Relaxed structures from a DFT study of the etch step (*Ge)(*GeH)(*Si)SiH + HF(g) → (*GeH)(*Si)SiHF + *GeH (HF breaking the Si-Ge back bond) on Si0.5Ge0.5(100)-(2×1), with one H on each dimer atom

They can include metastable forms, forms that only their symmetry keeps from distorting, and reference structures, such as a clean host or a free molecule. Many lattices were held, and may come from another functional. Learned potentials proposed many of the starting structures, and made any amorphous part.

A slab (1 F, 28 Ge, 25 H and 28 Si atoms), relaxed in r2SCAN+rVV10 with the first 32 atoms held:
82
Lattice="11.0667 0 0 0 11.0667 0 0 0 25" pbc="T T F"
H 3.598 0.842 6.015
H 9.121 0.841 6.005
H 4.704 1.916 6.021
H 10.257 1.954 6.036
H 0.807 3.582 6.037
H 6.372 3.599 6.016
H 1.93 4.685 6.029
H 7.483 4.721 6.046
H 9.133 6.326 6.044
H 3.584 6.371 6
H 4.724 7.489 6.036
H 10.237 7.505 6.044
H 0.831 9.102 6.049
H 6.342 9.119 6.042
H 1.928 10.234 6.016
H 7.467 10.225 6.018
Ge 2.767 0 6.959
Ge 8.3 0 6.959
Si 0 2.767 6.959
Ge 5.533 2.767 6.959
Ge 2.767 5.533 6.959
Si 8.3 5.533 6.959
Si 0 8.3 6.959
Si 5.533 8.3 6.959
Si 1.383 1.383 8.343
Ge 6.917 1.383 8.343
Si 4.15 4.15 8.343
Ge 9.683 4.15 8.343
Si 1.383 6.917 8.343
Si 6.917 6.917 8.343
Ge 4.15 9.683 8.343
Ge 9.683 9.683 8.343
Si 2.723 2.808 9.675
Si 0.054 5.512 9.706
Ge 5.53 5.537 9.729
Ge 2.751 8.281 9.745
Si 8.257 8.3 9.69
Si 5.55 11.045 9.718
Ge 11.065 0.046 9.766
Ge 8.333 2.743 9.791
Ge 4.116 1.383 10.989
Ge 9.667 6.9 10.993
Si 1.367 4.127 11.138
Si 6.938 4.17 11.065
Si 1.394 9.702 11.066
Si 9.715 1.402 11.237
Ge 4.155 6.923 11.232
Ge 6.906 9.665 11.177
Ge 5.539 2.776 12.365
Si 8.276 5.548 12.368
Ge 11.055 8.322 12.378
Si 2.766 11.055 12.366
Si 0.032 2.771 12.586
Ge 2.719 5.497 12.626
Ge 8.342 11.059 12.645
Si 5.534 8.308 12.653
Si 1.443 1.283 13.823
Ge 6.829 1.44 13.942
Ge 4.236 4.092 13.939
Ge 9.629 4.244 13.868
Si 6.985 6.842 13.855
Si 9.781 9.611 13.926
Si 4.075 9.774 13.851
Ge 1.281 6.983 13.955
Si 5 0.448 15.121
Ge 3.268 2.175 15.113
Si 6.062 5.084 15.126
Ge 8.792 7.787 15.137
Ge 2.265 8.873 15.149
Si 0.507 10.593 15.087
Ge 7.772 3.327 15.174
Si 10.517 6.054 15.164
H 5.335 0.052 16.52
H 5.708 5.49 16.517
H 0.16 11.018 16.475
H 2.835 2.547 16.57
H 8.18 2.98 16.625
H 2.706 4.359 16.618
F 2.599 5.285 16.588
H 10.832 5.654 16.562
H 8.356 8.165 16.571
H 2.671 8.54 16.6

A slab (1 F, 28 Ge, 25 H and 28 Si atoms), relaxed in r2SCAN+rVV10 with the first 32 atoms held:
82
Lattice="11.0667 0 0 0 11.0667 0 0 0 25" pbc="T T F"
H 3.598 0.842 6.015
H 9.121 0.841 6.005
H 4.704 1.916 6.021
H 10.257 1.954 6.036
H 0.807 3.582 6.037
H 6.372 3.599 6.016
H 1.93 4.685 6.029
H 7.483 4.721 6.046
H 9.133 6.326 6.044
H 3.584 6.371 6
H 4.724 7.489 6.036
H 10.237 7.505 6.044
H 0.831 9.102 6.049
H 6.342 9.119 6.042
H 1.928 10.234 6.016
H 7.467 10.225 6.018
Ge 2.767 0 6.959
Ge 8.3 0 6.959
Si 0 2.767 6.959
Ge 5.533 2.767 6.959
Ge 2.767 5.533 6.959
Si 8.3 5.533 6.959
Si 0 8.3 6.959
Si 5.533 8.3 6.959
Si 1.383 1.383 8.343
Ge 6.917 1.383 8.343
Si 4.15 4.15 8.343
Ge 9.683 4.15 8.343
Si 1.383 6.917 8.343
Si 6.917 6.917 8.343
Ge 4.15 9.683 8.343
Ge 9.683 9.683 8.343
Si 2.723 2.808 9.675
Si 0.054 5.512 9.706
Ge 5.529 5.537 9.729
Ge 2.751 8.281 9.746
Si 8.257 8.3 9.69
Si 5.55 11.046 9.719
Ge 11.065 0.046 9.766
Ge 8.332 2.743 9.791
Ge 4.115 1.384 10.991
Ge 9.667 6.899 10.994
Si 1.368 4.126 11.138
Si 6.936 4.169 11.067
Si 1.394 9.702 11.067
Si 9.715 1.401 11.237
Ge 4.155 6.923 11.233
Ge 6.905 9.664 11.176
Ge 5.538 2.776 12.369
Si 8.277 5.546 12.368
Ge 11.056 8.319 12.38
Si 2.767 11.054 12.367
Si 0.033 2.769 12.585
Ge 2.72 5.495 12.628
Ge 8.342 11.057 12.644
Si 5.534 8.307 12.654
Si 1.444 1.282 13.824
Ge 6.831 1.438 13.941
Ge 4.235 4.091 13.946
Ge 9.632 4.244 13.867
Si 6.985 6.84 13.855
Si 9.78 9.609 13.925
Si 4.075 9.772 13.852
Ge 1.283 6.981 13.959
Si 5.002 0.446 15.121
Ge 3.268 2.172 15.117
Si 6.065 5.082 15.129
Ge 8.791 7.786 15.137
Si 0.505 10.592 15.087
Ge 7.776 3.325 15.173
Si 10.517 6.053 15.166
Ge 2.264 8.874 15.151
H 5.337 0.05 16.519
H 5.714 5.488 16.52
H 0.158 11.018 16.474
H 2.837 2.537 16.577
H 8.184 2.978 16.623
H 10.831 5.653 16.565
H 8.355 8.165 16.57
H 2.669 8.546 16.604
H 2.724 4.347 16.673
F 2.603 5.272 16.685

A slab (1 F, 28 Ge, 25 H and 28 Si atoms), relaxed in r2SCAN+rVV10 with the first 32 atoms held:
82
Lattice="11.0667 0 0 0 11.0667 0 0 0 25" pbc="T T F"
H 3.598 0.842 6.015
H 9.121 0.841 6.006
H 4.704 1.916 6.021
H 10.257 1.954 6.036
H 0.807 3.582 6.037
H 6.372 3.599 6.017
H 1.93 4.685 6.029
H 7.483 4.721 6.046
H 9.133 6.326 6.044
H 3.584 6.371 6
H 4.724 7.488 6.036
H 10.237 7.505 6.044
H 0.831 9.102 6.049
H 6.342 9.119 6.042
H 1.928 10.234 6.017
H 7.467 10.225 6.018
Ge 2.767 0 6.959
Ge 8.3 0 6.959
Si 0 2.767 6.959
Ge 5.533 2.767 6.959
Ge 2.767 5.533 6.959
Si 8.3 5.533 6.959
Si 0 8.3 6.959
Si 5.533 8.3 6.959
Si 1.383 1.383 8.343
Ge 6.917 1.383 8.343
Si 4.15 4.15 8.343
Ge 9.683 4.15 8.343
Si 1.383 6.917 8.343
Si 6.917 6.917 8.343
Ge 4.15 9.683 8.343
Ge 9.683 9.683 8.343
Si 2.729 2.802 9.666
Si 0.022 5.524 9.693
Ge 5.534 5.54 9.73
Ge 2.766 8.279 9.744
Si 8.253 8.297 9.699
Si 5.557 11.029 9.729
Ge 11.063 0.05 9.763
Ge 8.332 2.751 9.794
Ge 4.133 1.384 10.989
Ge 9.645 6.896 11.02
Si 1.412 9.711 11.048
Si 1.326 4.117 11.076
Si 6.948 4.19 11.077
Si 9.71 1.404 11.234
Ge 4.167 6.918 11.244
Ge 6.902 9.633 11.213
Ge 11.063 8.344 12.349
Ge 5.553 2.794 12.362
Si 8.271 5.537 12.436
Si 2.787 11.051 12.362
Ge 2.643 5.494 12.529
Ge 8.329 0.009 12.644
Si 0.054 2.76 12.567
Si 5.545 8.258 12.734
Si 1.475 1.288 13.813
Ge 4.071 4.032 13.807
Ge 9.685 4.227 13.877
Ge 1.297 7.005 13.911
Si 9.827 9.666 13.887
Si 4.095 9.785 13.864
Ge 6.823 1.467 13.953
Si 7.046 6.829 13.999
H 4.945 5.037 14.567
Si 4.988 0.482 15.133
Si 10.565 6.075 15.146
Ge 8.896 7.871 15.121
Ge 2.273 8.885 15.136
Si 0.532 10.617 15.072
Ge 3.241 2.193 15.154
Ge 7.942 3.201 15.255
Si 6.845 5.283 15.839
H 5.34 0.08 16.525
H 10.919 5.686 16.541
H 0.169 11.032 16.458
H 2.804 2.588 16.578
H 8.547 2.626 16.559
H 8.501 8.262 16.562
H 2.657 8.523 16.588
F 5.499 5.161 16.72
H 7.809 5.824 16.843
